Relaxed structures from a DFT study of As on Ga's site at the Ga core of the 30° Shockley partial in GaAs (F-43m)

They can include metastable forms and reference structures, such as a clean host or a free molecule. Learned potentials proposed many of the starting structures, and made any amorphous part.

The defect in the perfect supercell (As289Ga287, charge +1, net moment 1 μB), relaxed in r2SCAN:
576
Lattice="20.8284 -19.6372 0 20.8284 19.6372 0 0 0 16.0337" pbc="T T T"
As 20.831 -17.18 0
Ga 23.145 -16.364 0
As 16.201 -13.909 0
As 23.143 -13.909 0
Ga 18.515 -13.091 0
Ga 25.456 -13.093 0.001
As 11.572 -10.637 0
As 18.514 -10.637 0
As 25.455 -10.638 0
Ga 13.886 -9.819 0
Ga 20.828 -9.818 0
Ga 27.767 -9.823 0.004
As 13.886 -7.365 0
As 20.827 -7.364 0
As 27.76 -7.366 0.001
Ga 9.259 -6.547 0
Ga 16.2 -6.547 0
Ga 23.139 -6.544 0
Ga 30.06 -6.527 0.04
As 9.258 -4.093 0
As 16.199 -4.092 0
As 23.139 -4.09 0
As 30.072 -4.081 0.003
As 37.039 -4.081 0.009
Ga 4.633 -3.273 0
Ga 11.572 -3.276 0
Ga 18.513 -3.274 0
Ga 25.45 -3.268 0.002
Ga 32.375 -3.257 0.04
As 4.63 -0.818 0
As 11.572 -0.821 0
As 18.513 -0.819 0
As 25.453 -0.816 0
As 32.399 -0.808 0
As 39.347 -0.813 0.001
Ga 0.007 0.004 0
Ga 6.945 -0.003 0
Ga 13.886 -0.005 0
Ga 20.826 0 0
Ga 27.765 0.005 0.002
Ga 34.717 0.006 0.005
As 6.943 2.452 0
As 13.886 2.451 0
As 20.828 2.455 0
As 27.769 2.458 0
As 34.715 2.457 0
Ga 9.257 3.266 0
Ga 16.2 3.266 0
Ga 23.141 3.274 0
Ga 30.083 3.276 0
Ga 37.031 3.276 0.001
As 9.254 5.722 0.001
As 16.202 5.723 0.002
As 23.143 5.728 0
As 30.085 5.729 0
Ga 11.57 6.527 0.002
Ga 18.517 6.541 0
Ga 25.457 6.547 0
Ga 32.4 6.547 0
As 11.566 8.989 0.008
As 18.519 8.997 0.002
As 25.458 9.001 0
Ga 20.835 9.818 0
Ga 27.773 9.819 0
As 20.834 12.273 0.002
As 27.773 12.273 0
Ga 16.248 13.11 -0.002
Ga 23.15 13.093 0
As 23.147 15.547 0.001
Ga 18.532 16.373 0.002
As 13.934 12.242 0.08
Ga 19.674 -16.362 2.005
As 19.672 -13.909 2.004
As 26.613 -13.911 2.005
Ga 15.043 -13.09 2.004
Ga 21.986 -13.091 2.004
As 15.043 -10.637 2.004
As 21.985 -10.637 2.004
As 28.924 -10.641 2.006
Ga 10.415 -9.819 2.004
Ga 17.357 -9.819 2.004
Ga 24.297 -9.819 2.005
As 10.415 -7.365 2.004
As 17.357 -7.365 2.004
As 24.294 -7.364 2.005
As 31.235 -7.37 2.015
Ga 12.729 -6.547 2.004
Ga 19.669 -6.546 2.004
Ga 26.604 -6.542 2.01
Ga 33.531 -6.527 2.041
As 5.788 -4.092 2.004
As 12.729 -4.093 2.004
As 19.669 -4.091 2.004
As 26.607 -4.089 2.005
As 33.561 -4.081 2.015
Ga 8.102 -3.275 2.004
Ga 15.043 -3.275 2.004
Ga 21.982 -3.271 2.005
Ga 28.915 -3.263 2.014
Ga 35.878 -3.261 2.013
As 1.16 -0.817 2.005
As 8.101 -0.82 2.004
As 15.043 -0.82 2.004
As 21.983 -0.817 2.004
As 28.924 -0.812 2.005
As 35.874 -0.812 2.007
Ga 3.475 0.001 2.004
Ga 10.415 -0.004 2.004
Ga 17.356 -0.003 2.004
Ga 24.296 0.003 2.005
Ga 31.237 0.008 2.009
Ga 38.191 0.005 2.006
As 3.473 2.455 2.004
As 10.414 2.451 2.005
As 17.357 2.453 2.005
As 24.298 2.456 2.004
As 31.242 2.459 2.004
As 38.187 2.457 2.005
Ga 5.787 3.27 2.004
Ga 12.728 3.265 2.005
Ga 19.671 3.271 2.004
Ga 26.611 3.276 2.004
Ga 33.557 3.276 2.005
As 12.729 5.722 2.006
As 19.672 5.727 2.005
As 26.614 5.729 2.004
As 33.557 5.729 2.004
Ga 8.098 6.539 2.006
Ga 15.043 6.535 2.006
Ga 21.987 6.545 2.004
Ga 28.928 6.547 2.004
As 15.047 8.996 2.011
As 21.987 9 2.005
As 28.929 9.001 2.004
Ga 10.406 9.81 2.013
Ga 17.363 9.815 2.004
Ga 24.303 9.819 2.004
As 17.364 12.271 2.011
As 24.302 12.273 2.005
Ga 19.683 13.095 2.006
Ga 26.618 13.091 2.004
As 19.677 15.548 2.007
Ga 21.993 16.367 2.005
As 20.83 -17.181 4.008
Ga 23.145 -16.364 4.008
As 16.201 -13.908 4.008
As 23.142 -13.91 4.008
Ga 18.515 -13.09 4.008
Ga 25.456 -13.093 4.009
As 11.572 -10.637 4.008
As 18.514 -10.637 4.008
As 25.454 -10.638 4.009
Ga 13.886 -9.819 4.008
Ga 20.827 -9.818 4.008
Ga 27.766 -9.82 4.011
As 13.886 -7.365 4.008
As 20.826 -7.364 4.008
As 27.765 -7.365 4.01
Ga 9.259 -6.547 4.008
Ga 16.2 -6.547 4.008
Ga 23.137 -6.544 4.009
Ga 30.073 -6.54 4.018
As 9.258 -4.093 4.008
As 16.199 -4.092 4.008
As 23.139 -4.09 4.008
As 30.081 -4.088 4.011
As 37.033 -4.087 4.011
Ga 4.633 -3.273 4.009
Ga 11.572 -3.275 4.008
Ga 18.512 -3.274 4.008
Ga 25.45 -3.269 4.01
Ga 32.391 -3.262 4.018
As 4.63 -0.818 4.008
As 11.572 -0.82 4.008
As 18.513 -0.819 4.008
As 25.453 -0.816 4.009
As 32.399 -0.812 4.01
As 39.346 -0.815 4.009
Ga 0.005 0.003 4.009
Ga 6.945 -0.002 4.008
Ga 13.886 -0.004 4.008
Ga 20.826 0 4.008
Ga 27.765 0.006 4.01
Ga 34.714 0.007 4.011
As 6.943 2.453 4.008
As 13.886 2.451 4.009
As 20.828 2.455 4.008
As 27.769 2.458 4.008
As 34.715 2.458 4.009
Ga 9.257 3.268 4.009
Ga 16.2 3.268 4.009
Ga 23.141 3.274 4.008
Ga 30.083 3.277 4.009
Ga 37.03 3.276 4.009
As 9.256 5.724 4.009
As 16.201 5.725 4.01
As 23.143 5.728 4.008
As 30.085 5.73 4.008
Ga 11.569 6.538 4.01
Ga 18.515 6.543 4.009
Ga 25.457 6.547 4.008
Ga 32.4 6.547 4.008
As 11.57 8.996 4.011
As 18.515 9 4.01
As 25.458 9.001 4.009
Ga 13.881 9.814 4.011
Ga 20.831 9.819 4.008
Ga 27.773 9.819 4.008
As 13.89 12.271 4.014
As 20.832 12.273 4.01
As 27.773 12.273 4.008
Ga 16.204 13.098 4.011
Ga 23.148 13.093 4.009
As 23.146 15.547 4.009
Ga 18.521 16.37 4.01
Ga 19.674 -16.362 6.013
As 19.672 -13.909 6.013
As 26.613 -13.911 6.013
Ga 15.043 -13.09 6.012
Ga 21.986 -13.091 6.013
As 15.043 -10.637 6.012
As 21.984 -10.637 6.013
As 28.925 -10.639 6.012
Ga 10.415 -9.819 6.012
Ga 17.357 -9.818 6.012
Ga 24.296 -9.819 6.012
As 10.415 -7.365 6.013
As 17.356 -7.364 6.012
As 24.296 -7.364 6.012
As 31.24 -7.365 6.012
Ga 12.729 -6.547 6.012
Ga 19.669 -6.545 6.012
Ga 26.606 -6.543 6.012
Ga 33.55 -6.541 6.013
As 5.788 -4.092 6.013
As 12.729 -4.093 6.013
As 19.669 -4.091 6.013
As 26.609 -4.089 6.012
As 33.558 -4.088 6.013
Ga 8.103 -3.274 6.013
Ga 15.043 -3.275 6.012
Ga 21.981 -3.271 6.012
Ga 28.919 -3.266 6.012
Ga 35.872 -3.265 6.013
As 1.16 -0.817 6.013
As 8.101 -0.82 6.013
As 15.043 -0.82 6.013
As 21.983 -0.817 6.013
As 28.925 -0.814 6.013
As 35.873 -0.814 6.013
Ga 3.475 0 6.013
Ga 10.415 -0.004 6.012
Ga 17.356 -0.003 6.013
Ga 24.295 0.003 6.013
Ga 31.238 0.007 6.013
Ga 38.189 0.005 6.013
As 3.472 2.454 6.013
As 10.414 2.452 6.013
As 17.357 2.453 6.013
As 24.298 2.457 6.012
As 31.242 2.459 6.013
As 38.187 2.457 6.013
Ga 5.786 3.271 6.012
Ga 12.728 3.268 6.013
Ga 19.671 3.272 6.013
Ga 26.611 3.276 6.013
Ga 33.556 3.277 6.012
As 12.728 5.724 6.013
As 19.672 5.727 6.013
As 26.614 5.729 6.013
As 33.557 5.729 6.012
Ga 8.098 6.542 6.012
Ga 15.042 6.541 6.013
Ga 21.986 6.546 6.012
Ga 28.928 6.547 6.013
As 15.043 8.999 6.013
As 21.987 9 6.013
As 28.929 9.001 6.013
Ga 10.408 9.816 6.012
Ga 17.358 9.818 6.013
Ga 24.302 9.819 6.013
As 17.359 12.274 6.013
As 24.303 12.273 6.013
Ga 19.676 13.094 6.013
Ga 26.618 13.091 6.013
As 19.675 15.548 6.013
Ga 21.991 16.367 6.013
As 20.83 -17.181 8.017
Ga 23.145 -16.364 8.017
As 16.201 -13.908 8.017
As 23.142 -13.91 8.017
Ga 18.515 -13.09 8.017
Ga 25.456 -13.093 8.016
As 11.572 -10.637 8.017
As 18.514 -10.637 8.017
As 25.454 -10.638 8.016
Ga 13.886 -9.819 8.017
Ga 20.827 -9.818 8.017
Ga 27.765 -9.82 8.014
As 13.886 -7.365 8.017
As 20.826 -7.364 8.017
As 27.765 -7.365 8.015
Ga 9.259 -6.547 8.017
Ga 16.2 -6.547 8.017
Ga 23.137 -6.544 8.015
Ga 30.073 -6.54 8.007
As 9.258 -4.093 8.017
As 16.199 -4.092 8.017
As 23.139 -4.09 8.016
As 30.081 -4.088 8.014
As 37.032 -4.087 8.014
Ga 4.633 -3.273 8.017
Ga 11.572 -3.275 8.017
Ga 18.512 -3.274 8.017
Ga 25.45 -3.269 8.015
Ga 32.391 -3.262 8.007
As 4.63 -0.818 8.017
As 11.572 -0.82 8.017
As 18.513 -0.819 8.017
As 25.453 -0.816 8.016
As 32.399 -0.812 8.015
As 39.346 -0.815 8.016
Ga 0.005 0.003 8.016
Ga 6.945 -0.002 8.017
Ga 13.886 -0.004 8.017
Ga 20.826 0 8.017
Ga 27.765 0.006 8.015
Ga 34.714 0.007 8.014
As 6.943 2.453 8.017
As 13.886 2.451 8.016
As 20.828 2.455 8.017
As 27.769 2.458 8.017
As 34.715 2.458 8.016
Ga 9.257 3.268 8.016
Ga 16.2 3.268 8.016
Ga 23.141 3.274 8.017
Ga 30.083 3.277 8.016
Ga 37.03 3.276 8.016
As 9.256 5.724 8.016
As 16.201 5.725 8.015
As 23.143 5.728 8.017
As 30.085 5.73 8.017
Ga 11.569 6.538 8.015
Ga 18.515 6.543 8.017
Ga 25.457 6.547 8.017
Ga 32.4 6.547 8.017
As 11.57 8.996 8.014
As 18.515 9 8.016
As 25.458 9.001 8.017
Ga 13.881 9.814 8.014
Ga 20.832 9.819 8.017
Ga 27.773 9.819 8.017
As 13.89 12.271 8.011
As 20.832 12.273 8.015
As 27.773 12.273 8.017
Ga 16.203 13.098 8.014
Ga 23.148 13.093 8.016
As 23.146 15.547 8.016
Ga 18.521 16.37 8.015
Ga 19.674 -16.362 10.021
As 19.672 -13.909 10.021
As 26.613 -13.911 10.02
Ga 15.043 -13.09 10.021
Ga 21.986 -13.091 10.021
As 15.043 -10.637 10.021
As 21.985 -10.637 10.021
As 28.924 -10.641 10.018
Ga 10.415 -9.819 10.021
Ga 17.357 -9.819 10.021
Ga 24.297 -9.819 10.02
As 10.415 -7.365 10.021
As 17.357 -7.365 10.021
As 24.294 -7.364 10.02
As 31.235 -7.37 10.01
Ga 12.729 -6.547 10.021
Ga 19.669 -6.546 10.021
Ga 26.604 -6.542 10.015
Ga 33.531 -6.527 9.984
As 5.788 -4.092 10.021
As 12.729 -4.093 10.021
As 19.67 -4.091 10.021
As 26.607 -4.089 10.02
As 33.56 -4.081 10.01
Ga 8.102 -3.275 10.021
Ga 15.043 -3.275 10.021
Ga 21.982 -3.271 10.02
Ga 28.915 -3.263 10.01
Ga 35.878 -3.262 10.012
As 1.16 -0.817 10.02
As 8.101 -0.82 10.021
As 15.043 -0.82 10.021
As 21.983 -0.817 10.021
As 28.924 -0.812 10.02
As 35.874 -0.812 10.018
Ga 3.475 0 10.021
Ga 10.415 -0.004 10.021
Ga 17.356 -0.003 10.021
Ga 24.296 0.003 10.02
Ga 31.237 0.008 10.016
Ga 38.191 0.005 10.019
As 3.472 2.455 10.021
As 10.414 2.451 10.02
As 17.357 2.453 10.02
As 24.298 2.456 10.021
As 31.242 2.459 10.021
As 38.187 2.457 10.02
Ga 5.787 3.27 10.02
Ga 12.728 3.265 10.02
Ga 19.671 3.271 10.021
Ga 26.611 3.276 10.021
Ga 33.557 3.276 10.02
As 12.729 5.722 10.018
As 19.672 5.727 10.02
As 26.614 5.729 10.021
As 33.557 5.729 10.021
Ga 8.098 6.54 10.019
Ga 15.043 6.535 10.019
Ga 21.987 6.545 10.021
Ga 28.928 6.547 10.021
As 15.047 8.996 10.014
As 21.987 9 10.02
As 28.929 9.001 10.021
Ga 10.406 9.81 10.012
Ga 17.363 9.815 10.021
Ga 24.303 9.819 10.021
As 17.364 12.271 10.014
As 24.302 12.273 10.02
Ga 19.683 13.095 10.019
Ga 26.618 13.091 10.021
As 19.677 15.548 10.018
Ga 21.993 16.367 10.02
As 13.933 12.242 11.945
As 20.83 -17.18 12.025
Ga 23.145 -16.364 12.025
As 16.201 -13.909 12.025
As 23.143 -13.909 12.025
Ga 18.515 -13.091 12.025
Ga 25.456 -13.093 12.024
As 11.572 -10.637 12.025
As 18.514 -10.637 12.025
As 25.455 -10.638 12.025
Ga 13.886 -9.819 12.025
Ga 20.828 -9.818 12.025
Ga 27.767 -9.823 12.021
As 13.886 -7.365 12.025
As 20.827 -7.364 12.025
As 27.76 -7.366 12.024
Ga 9.259 -6.547 12.025
Ga 16.199 -6.547 12.025
Ga 23.139 -6.544 12.025
Ga 30.06 -6.527 11.985
As 9.258 -4.093 12.025
As 16.199 -4.092 12.025
As 23.139 -4.09 12.025
As 30.072 -4.081 12.022
As 37.039 -4.081 12.016
Ga 4.633 -3.273 12.025
Ga 11.572 -3.276 12.025
Ga 18.512 -3.274 12.025
Ga 25.45 -3.268 12.023
Ga 32.375 -3.257 11.986
As 4.63 -0.819 12.025
As 11.572 -0.821 12.025
As 18.513 -0.819 12.025
As 25.453 -0.816 12.025
As 32.399 -0.808 12.025
As 39.347 -0.813 12.024
Ga 0.007 0.004 12.025
Ga 6.945 -0.003 12.025
Ga 13.886 -0.005 12.025
Ga 20.826 0 12.025
Ga 27.765 0.005 12.023
Ga 34.717 0.006 12.021
As 6.943 2.452 12.025
As 13.886 2.451 12.025
As 20.828 2.455 12.025
As 27.769 2.458 12.025
As 34.715 2.457 12.025
Ga 9.257 3.266 12.025
Ga 16.2 3.266 12.025
Ga 23.141 3.274 12.025
Ga 30.083 3.276 12.025
Ga 37.031 3.276 12.024
As 9.254 5.722 12.024
As 16.202 5.723 12.024
As 23.143 5.728 12.025
As 30.085 5.729 12.025
Ga 11.57 6.527 12.023
Ga 18.517 6.541 12.025
Ga 25.457 6.547 12.025
Ga 32.4 6.547 12.025
As 11.566 8.989 12.017
As 18.519 8.998 12.024
As 25.458 9.001 12.025
Ga 13.884 9.77 12.027
Ga 20.835 9.818 12.025
Ga 27.773 9.819 12.025
As 20.834 12.273 12.024
As 27.773 12.273 12.025
Ga 16.248 13.11 12.027
Ga 23.15 13.093 12.025
As 23.147 15.547 12.025
Ga 18.532 16.373 12.023
Ga 19.675 -16.362 14.029
As 19.672 -13.908 14.029
As 26.612 -13.912 14.029
Ga 15.043 -13.091 14.029
Ga 21.986 -13.091 14.029
As 15.043 -10.637 14.029
As 21.985 -10.636 14.029
As 28.919 -10.642 14.029
Ga 10.415 -9.819 14.029
Ga 17.357 -9.819 14.029
Ga 24.298 -9.818 14.029
As 10.415 -7.365 14.029
As 17.357 -7.365 14.029
As 24.297 -7.364 14.029
As 31.146 -7.396 14.029
Ga 12.729 -6.547 14.029
Ga 19.669 -6.546 14.029
Ga 26.606 -6.54 14.029
As 33.556 -6.545 14.03
As 5.788 -4.092 14.029
As 12.729 -4.093 14.029
As 19.67 -4.091 14.029
As 26.607 -4.088 14.029
As 33.558 -3.994 14.03
Ga 8.102 -3.275 14.029
Ga 15.043 -3.275 14.029
Ga 21.982 -3.271 14.029
Ga 28.913 -3.262 14.029
Ga 35.92 -3.257 14.03
As 1.161 -0.816 14.029
As 8.101 -0.82 14.029
As 15.043 -0.821 14.029
As 21.983 -0.817 14.029
As 28.923 -0.812 14.029
As 35.873 -0.808 14.029
Ga 3.476 0 14.029
Ga 10.415 -0.005 14.029
Ga 17.356 -0.003 14.029
Ga 24.295 0.003 14.029
Ga 31.235 0.006 14.029
Ga 38.195 0.007 14.029
As 3.472 2.454 14.029
As 10.414 2.451 14.029
As 17.357 2.452 14.029
As 24.298 2.456 14.029
As 31.242 2.457 14.029
As 38.187 2.459 14.029
Ga 5.787 3.269 14.029
Ga 12.729 3.263 14.029
Ga 19.671 3.27 14.029
Ga 26.611 3.276 14.029
Ga 33.557 3.275 14.029
As 12.729 5.721 14.029
As 19.673 5.726 14.029
As 26.614 5.729 14.029
As 33.557 5.728 14.029
Ga 8.097 6.535 14.029
Ga 15.045 6.528 14.029
Ga 21.987 6.545 14.029
Ga 28.928 6.547 14.029
As 15.053 8.989 14.03
As 21.988 9 14.029
As 28.929 9.001 14.029
Ga 10.414 9.77 14.029
Ga 17.37 9.81 14.03
Ga 24.303 9.819 14.029
As 17.372 12.268 14.03
As 24.303 12.273 14.03
Ga 19.69 13.096 14.029
Ga 26.618 13.091 14.029
As 19.678 15.549 14.029
Ga 21.995 16.368 14.029
Ga 13.884 9.77 16.032
